Relaxed surfaces of BaTaNO2 (Pmc21)

Miller indices refer to the conventional cell with roughly a = 4.1 Å, b = 5.9 Å, c = 5.9 Å. A slab's termination, or an adsorbate's site, needn't be the most stable one. Unless it was free, the lattice is the bulk crystal's, which may come from another functional.

A (110) slab (8 Ba, 8 N, 16 O and 8 Ta atoms), relaxed in r2SCAN+rVV10:
40
Lattice="5.8573 0 0 0 7.1325 0 0 0 29.0796" pbc="T T F"
O 3.149 5.563 7.546
Ba 3.094 0.881 8.589
O 5.851 0.866 8.866
Ta 3.032 4.476 9.006
N 1.526 3.331 9.339
N 4.5 3.386 9.502
Ta 0.151 2.212 10.133
O 2.941 5.853 10.336
Ba 0.093 5.838 10.359
O 1.483 1.036 11.216
O 4.355 0.967 11.217
O 0.048 3.339 12.04
Ba 3.043 3.241 12.134
Ta 3.083 6.881 12.165
N 1.496 5.718 12.826
N 4.422 5.719 12.862
Ba 0.114 1.031 13.642
Ta 0.169 4.582 13.561
O 2.954 0.97 13.715
O 1.441 3.344 14.535
O 4.37 3.261 14.545
O 0.025 5.636 15.365
Ba 3.043 5.575 15.438
Ta 3.098 2.024 15.518
N 1.494 0.886 16.217
N 4.425 0.888 16.253
Ba 0.115 3.365 16.946
Ta 0.154 6.857 16.915
O 2.976 3.267 17.039
O 1.427 5.639 17.863
O 4.411 5.569 17.864
O 0.012 0.752 18.743
Ba 3.022 0.768 18.72
Ta 3.08 4.394 18.947
N 1.571 3.22 19.578
N 4.454 3.275 19.741
Ta 0.104 2.13 20.073
O 2.922 5.74 20.214
Ba 0.165 5.725 20.49
O 0.22 1.042 21.534

A (010) slab (6 Ba, 6 N, 12 O and 6 Ta atoms), relaxed in r2SCAN+rVV10:
30
Lattice="4.0412 0 0 0 5.8573 0 0 0 33.3604" pbc="T T F"
O 2.021 1.465 8.125
Ba 0 0.01 9.056
O 0 3.048 9.324
Ta 2.021 2.722 9.514
N 2.021 4.551 10.62
N 2.021 1.553 10.932
Ta 2.021 5.713 12.092
O 0 0.03 12.293
Ba 0 2.868 12.388
O 2.021 4.437 13.624
O 2.021 1.521 13.815
Ba 0 5.776 15.09
O 0 2.96 15.177
Ta 2.021 2.776 15.352
N 2.021 4.415 16.644
N 2.021 1.487 16.717
Ta 2.021 5.705 18.008
O 0 0.031 18.183
Ba 0 2.847 18.27
O 2.021 4.449 19.546
O 2.021 1.508 19.736
Ba 0 5.797 20.972
O 0 2.958 21.068
Ta 2.021 2.784 21.268
N 2.021 4.482 22.428
N 2.021 1.622 22.74
Ta 2.021 5.651 23.846
O 0 0.119 24.036
Ba 0 2.939 24.304
O 2.021 4.394 25.235

A (120) slab (10 Ba, 10 N, 20 O and 10 Ta atoms), relaxed in r2SCAN+rVV10:
50
Lattice="5.8573 0 0 0 9.9933 0 0 0 30.0026" pbc="T T F"
O 3.106 8.875 7.647
Ta 3.04 9.049 9.403
Ba 0.046 0.77 10.119
O 2.818 0.881 10.077
Ba 3.241 5.567 10.2
N 1.567 8.144 10.227
N 4.539 8.264 10.309
O 4.256 3.113 10.394
O 0.094 5.643 10.433
Ta 0.182 7.311 11.235
Ta 3.143 2.197 11.619
N 1.368 1.484 12.43
O 2.825 3.954 12.553
Ba 0.064 4.061 12.568
O 4.311 6.393 12.619
N 4.377 1.343 12.688
O 1.464 6.493 12.685
O 0.051 8.917 12.705
Ba 3.053 8.802 12.77
Ta 0.203 0.615 13.664
Ta 3.029 5.523 13.91
Ba 0.094 7.249 14.881
O 1.515 9.798 14.919
O 0.044 2.206 14.99
N 1.469 4.735 15.041
N 4.397 4.694 14.961
O 2.972 7.223 15.013
Ba 3.023 2.18 15.122
O 4.444 9.625 15.084
Ta 0.1 3.906 16.092
Ta 3.132 8.814 16.339
Ba 0.124 0.628 17.233
O 2.979 0.512 17.297
O 4.392 2.937 17.318
N 1.448 8.086 17.315
O 1.382 3.036 17.383
Ba 2.993 5.369 17.435
O 5.753 5.476 17.45
N 4.297 7.945 17.573
Ta 0.214 7.233 18.383
Ta 3.11 2.119 18.768
O 3.022 3.786 19.57
O 1.327 6.317 19.609
N 1.61 1.166 19.693
N 4.495 1.286 19.775
Ba 0.312 3.862 19.802
O 5.747 8.549 19.926
Ba 2.975 8.659 19.883
Ta 0.111 0.38 20.599
O 0.177 0.554 22.355

A (011) slab (6 Ba, 6 N, 12 O and 6 Ta atoms), relaxed in r2SCAN+rVV10 with the first 10 atoms held:
30
Lattice="4.0412 0 0 0 8.2975 0 0 0 26.3337" pbc="T T F"
O 0 5.217 12.049
Ta 2.021 0.894 12.098
O 0 1.124 12.105
O 2.021 3.229 12.069
N 2.021 7.303 12.084
Ta 2.021 5.225 12.279
O 2.021 1.111 14.093
Ba 0 3.044 14.154
N 2.021 5.245 14.167
Ba 0 7.324 14.285
N 2.021 3.211 7.918
O 0 5.319 7.915
O 0 1.124 8.001
O 2.021 7.425 7.956
Ta 2.021 5.055 8.057
Ta 2.021 1.07 8.175
O 2.021 5.213 9.938
Ba 0 7.234 9.896
N 2.021 1.111 10.042
Ba 0 3.13 10.067
O 0 1.074 16.248
N 2.021 3.176 16.292
Ta 2.021 5.074 16.253
O 0 5.297 16.291
O 2.021 7.364 16.268
Ta 2.021 1.084 16.483
O 2.021 5.307 18.244
Ba 0 7.232 18.247
N 2.021 1.102 18.338
Ba 0 3.145 18.33
